Relaxed structures: I41/amd LuPO4(110) on R-3m CuInO2(01-12)

2 cells of LuPO4(110) on 3 of CuInO2(01-12), with [001] along [01-1-1]; the film is strained by +4.3% and +3.0% in the plane and −4.9% along its normal. The learned potential PET-MAD placed the film on the substrate, for up to three pairs of terminations. DFT then relaxed up to 6 Å on each side of the interface, with the rest of the substrate held and the rest of the film rigid, and the same atoms of each slab alone.

The interface (27 Cu, 27 In, 16 Lu, 118 O and 16 P atoms), relaxed in r2SCAN+rVV10:
204
Lattice="0 6.0915 0 -9.8979 0 0 0 0 56" pbc="T T F"
O -6.599 0.641 6.964
O -3.299 0.641 6.964
O 0 0.641 6.964
In -8.248 1.771 7.565
In -4.949 1.771 7.565
In -1.65 1.771 7.565
Cu -6.598 5.005 7.561
Cu -3.299 5.005 7.561
Cu 0 5.005 7.561
O -6.598 3.211 7.987
O -3.299 3.211 7.987
O 0.001 3.211 7.987
O -8.248 1.597 9.713
O -4.949 1.597 9.713
O -1.65 1.597 9.713
In -6.599 2.924 10.176
In -3.3 2.924 10.176
In 0 2.924 10.176
Cu -8.246 5.954 10.276
Cu -4.947 5.954 10.276
Cu -1.647 5.954 10.276
O -8.248 4.205 10.77
O -4.949 4.205 10.77
O -1.65 4.205 10.77
O -6.599 2.47 12.323
O -3.299 2.47 12.323
O 0 2.47 12.323
Cu -6.599 0.731 12.896
Cu -3.299 0.731 12.896
Cu 0 0.731 12.896
In -8.248 3.776 12.896
In -4.949 3.776 12.896
In -1.65 3.776 12.896
O -6.599 5.083 13.468
O -3.299 5.083 13.468
O 0 5.083 13.468
O -8.248 3.364 15.037
O -4.949 3.364 15.037
O -1.65 3.364 15.037
Cu -8.248 1.624 15.61
Cu -4.949 1.624 15.61
Cu -1.65 1.624 15.61
In -6.599 4.67 15.61
In -3.299 4.67 15.61
In 0 4.67 15.61
O -8.248 5.976 16.182
O -4.949 5.976 16.182
O -1.65 5.976 16.182
O -6.599 4.257 17.751
O -3.299 4.257 17.751
O 0 4.257 17.751
Cu -6.599 2.518 18.324
Cu -3.299 2.518 18.324
Cu 0 2.518 18.324
In -8.248 5.563 18.324
In -4.949 5.563 18.324
In -1.65 5.563 18.324
O -6.599 0.778 18.896
O -3.299 0.778 18.896
O 0 0.778 18.896
O -8.248 5.151 20.465
O -4.949 5.151 20.465
O -1.65 5.151 20.465
In -6.599 0.365 21.038
In -3.299 0.365 21.038
In 0 0.365 21.038
Cu -8.248 3.411 21.038
Cu -4.949 3.411 21.038
Cu -1.65 3.411 21.038
O -8.248 1.672 21.61
O -4.949 1.672 21.61
O -1.65 1.672 21.61
O -6.599 6.044 23.179
O -3.299 6.044 23.179
O 0 6.044 23.179
In -8.248 1.259 23.752
In -4.949 1.259 23.752
In -1.65 1.259 23.752
Cu -6.599 4.304 23.752
Cu -3.299 4.304 23.752
Cu 0 4.304 23.752
O -6.599 2.565 24.324
O -3.299 2.565 24.324
O 0 2.565 24.324
O -1.635 0.813 25.895
O -8.229 0.867 25.892
O -4.979 0.857 25.889
Cu -8.262 5.203 26.357
Cu -4.913 5.196 26.365
In -9.896 2.13 26.462
In -3.291 2.086 26.455
In -6.608 2.199 26.482
Cu -1.668 5.166 26.467
O -8.3 3.476 26.93
O -4.881 3.453 26.895
O -1.666 3.421 27.022
O -9.807 1.818 28.643
O -3.359 1.753 28.621
O -6.606 2.002 28.739
Cu -6.548 0.234 28.951
In -4.907 3.322 29.025
O -6.557 4.56 29.036
Cu -0.054 0.057 29.142
In -1.639 3.011 29.142
In -8.31 3.43 29.109
Cu -3.333 6.031 29.192
O -0.191 4.453 29.772
O -3.24 4.255 30.013
O -1.468 2.387 31.264
O -7.794 3.261 31.284
O -3.172 0.437 31.383
O -6.266 5.423 31.535
Lu -2.32 4.493 32.033
P -2.279 1.407 32.131
P -7.126 4.354 32.178
Lu -7.158 1.26 32.31
O -1.36 0.403 32.92
O -8.146 5.291 32.935
O -3.104 2.426 32.986
O -6.325 3.355 33.081
O -8.835 1.858 33.55
O -0.633 3.853 33.539
O -5.546 0.843 33.643
O -3.865 4.933 33.571
P -9.69 2.868 34.378
Lu -9.702 5.892 34.399
P -4.683 5.915 34.431
Lu -4.68 2.881 34.456
O -0.637 1.884 35.226
O -8.821 3.825 35.234
O -3.813 0.796 35.255
O -5.538 4.949 35.278
O -8.032 0.368 35.833
O -1.384 5.361 35.844
O -6.32 2.323 35.864
O -3.089 3.411 35.862
P -7.182 1.341 36.69
Lu -2.232 1.34 36.691
Lu -7.181 4.386 36.691
P -2.233 4.387 36.69
O -6.353 0.355 37.535
O -8.003 2.328 37.54
O -1.404 3.401 37.535
O -3.054 5.373 37.54
O -0.579 0.805 38.09
O -3.881 1.877 38.094
O -5.528 3.851 38.09
O -8.83 4.923 38.094
Lu -9.656 2.864 38.941
P -4.707 2.864 38.941
P -9.656 5.91 38.941
Lu -4.707 5.91 38.941
O -8.809 0.795 39.783
O -5.559 1.888 39.778
O -3.86 3.841 39.783
O -0.61 4.934 39.778
O -3.083 0.365 40.361
O -1.389 2.319 40.356
O -8.032 3.411 40.361
O -6.338 5.365 40.356
Lu -7.181 1.34 41.2
P -2.233 1.341 41.199
P -7.182 4.387 41.199
Lu -2.232 4.386 41.2
O -1.404 0.355 42.044
O -3.054 2.328 42.049
O -6.353 3.401 42.044
O -8.003 5.373 42.049
O -5.528 0.805 42.6
O -8.83 1.877 42.604
O -0.579 3.851 42.6
O -3.881 4.923 42.604
P -9.656 2.864 43.45
Lu -4.707 2.864 43.45
Lu -9.656 5.91 43.45
P -4.707 5.91 43.45
O -3.853 0.784 44.296
O -0.614 1.898 44.295
O -8.802 3.83 44.296
O -5.563 4.944 44.295
O -8.03 0.371 44.902
O -6.336 2.31 44.902
O -3.082 3.417 44.902
O -1.387 5.356 44.902
P -7.184 1.341 45.746
P -2.235 4.386 45.746
Lu -2.233 1.341 45.774
Lu -7.182 4.387 45.774
O -6.321 0.365 46.58
O -8.046 2.317 46.578
O -1.372 3.411 46.58
O -3.097 5.363 46.578
O -0.704 0.738 47.268
O -3.769 1.941 47.263
O -5.653 3.784 47.268
O -8.718 4.987 47.263
Lu -9.659 2.862 47.939
Lu -4.71 5.908 47.939
P -4.708 2.863 48.165
P -9.657 5.909 48.165
O -8.961 0.933 48.947
O -4.012 3.979 48.947
O -5.399 1.747 48.951
O -0.451 4.793 48.951

The strained slab of I41/amd LuPO4(110) alone (16 Lu, 64 O and 16 P atoms), relaxed in r2SCAN+rVV10:
96
Lattice="0 6.0915 0 -9.8979 0 0 0 0 32" pbc="T T F"
O -2.915 0.212 7.201
O -1.532 2.453 7.199
O -7.864 3.258 7.2
O -6.481 5.499 7.199
P -2.222 1.333 7.982
P -7.171 4.378 7.983
Lu -7.171 1.333 8.191
Lu -2.222 4.378 8.191
O -1.274 0.409 8.872
O -3.169 2.257 8.874
O -6.223 3.454 8.872
O -8.118 5.302 8.874
O -5.559 0.791 9.527
O -8.782 1.875 9.528
O -0.611 3.836 9.527
O -3.833 4.921 9.528
Lu -4.697 2.856 10.342
Lu -9.646 5.901 10.342
P -9.646 2.856 10.362
P -4.697 5.901 10.362
O -3.85 0.788 11.199
O -0.596 1.877 11.197
O -8.799 3.834 11.2
O -5.545 4.923 11.197
O -8.022 0.356 11.777
O -6.323 2.311 11.773
O -3.074 3.401 11.777
O -1.374 5.356 11.773
P -7.171 1.333 12.619
Lu -2.222 1.332 12.62
Lu -7.171 4.378 12.62
P -2.222 4.379 12.619
O -6.343 0.347 13.465
O -7.993 2.32 13.47
O -1.394 3.393 13.465
O -3.044 5.365 13.47
O -0.569 0.797 14.02
O -3.871 1.869 14.024
O -5.518 3.843 14.02
O -8.82 4.915 14.024
Lu -9.645 2.856 14.87
P -4.696 2.856 14.871
P -9.645 5.902 14.871
Lu -4.696 5.902 14.87
O -8.799 0.787 15.712
O -5.548 1.88 15.707
O -3.85 3.833 15.712
O -0.599 4.926 15.707
O -3.072 0.357 16.29
O -1.378 2.311 16.285
O -8.021 3.403 16.29
O -6.327 5.357 16.285
Lu -7.171 1.332 17.13
P -2.222 1.333 17.128
P -7.171 4.379 17.128
Lu -2.222 4.378 17.13
O -1.394 0.347 17.974
O -3.044 2.32 17.979
O -6.343 3.393 17.974
O -7.993 5.365 17.979
O -5.518 0.797 18.529
O -8.82 1.869 18.533
O -0.569 3.843 18.529
O -3.871 4.915 18.533
P -9.645 2.856 19.38
Lu -4.696 2.856 19.38
Lu -9.645 5.902 19.38
P -4.696 5.902 19.38
O -3.843 0.776 20.226
O -0.603 1.89 20.225
O -8.792 3.822 20.226
O -5.552 4.936 20.225
O -8.02 0.363 20.831
O -6.325 2.302 20.831
O -3.071 3.409 20.831
O -1.376 5.348 20.831
P -7.173 1.333 21.675
Lu -2.223 1.333 21.703
Lu -7.172 4.379 21.703
P -2.224 4.378 21.675
O -6.31 0.357 22.509
O -8.035 2.309 22.507
O -1.361 3.403 22.509
O -3.086 5.355 22.507
O -0.693 0.73 23.198
O -3.759 1.933 23.192
O -5.642 3.776 23.198
O -8.708 4.979 23.192
Lu -9.648 2.854 23.869
Lu -4.699 5.9 23.869
P -4.698 2.855 24.095
P -9.647 5.901 24.095
O -8.95 0.925 24.876
O -5.389 1.739 24.88
O -4.001 3.971 24.876
O -0.44 4.785 24.88
